Relaxed surfaces of HfTi3C4 (R-3m)

Miller indices refer to the conventional cell with roughly a = 3.1 Å, c = 30.5 Å. A slab's termination, or an adsorbate's site, needn't be the most stable one. Unless it was free, the lattice is the bulk crystal's, which may come from another functional.

A (01-18) slab (20 C, 5 Hf and 15 Ti atoms), relaxed in r2SCAN:
40
Lattice="3.1247 0 0 0 12.4635 0 0 0 23.9407" pbc="T T F"
C 0 2.978 7.446
Hf 1.562 4.659 7.509
C 0 6.296 7.532
Ti 1.562 1.418 7.625
C 0 9.314 7.63
C 0 12.35 7.587
Ti 1.562 7.798 7.712
Ti 1.562 10.822 7.72
C 1.562 1.424 9.702
Hf 0 3.074 9.735
C 1.562 4.703 9.735
Ti 0 6.222 9.788
C 1.562 7.753 9.787
Ti 0 9.285 9.826
C 1.562 10.816 9.793
Ti 0 12.347 9.778
C 0 12.32 11.946
Hf 1.562 1.496 11.97
C 0 3.135 11.995
Ti 1.562 4.666 11.966
C 0 6.195 11.956
Ti 1.562 7.728 11.97
C 0 9.26 11.985
Ti 1.562 10.789 11.974
C 1.562 4.64 14.148
Ti 0 6.171 14.114
C 1.562 1.568 14.239
Ti 0 3.108 14.162
C 1.562 7.702 14.153
Ti 0 9.234 14.152
C 1.562 10.752 14.206
Hf 0 12.381 14.206
Ti 1.562 4.633 16.221
Ti 1.562 7.657 16.229
Ti 1.562 1.574 16.315
C 0 6.141 16.311
C 0 3.105 16.353
C 0 9.16 16.409
Hf 1.562 10.797 16.431
C 0 0.014 16.494
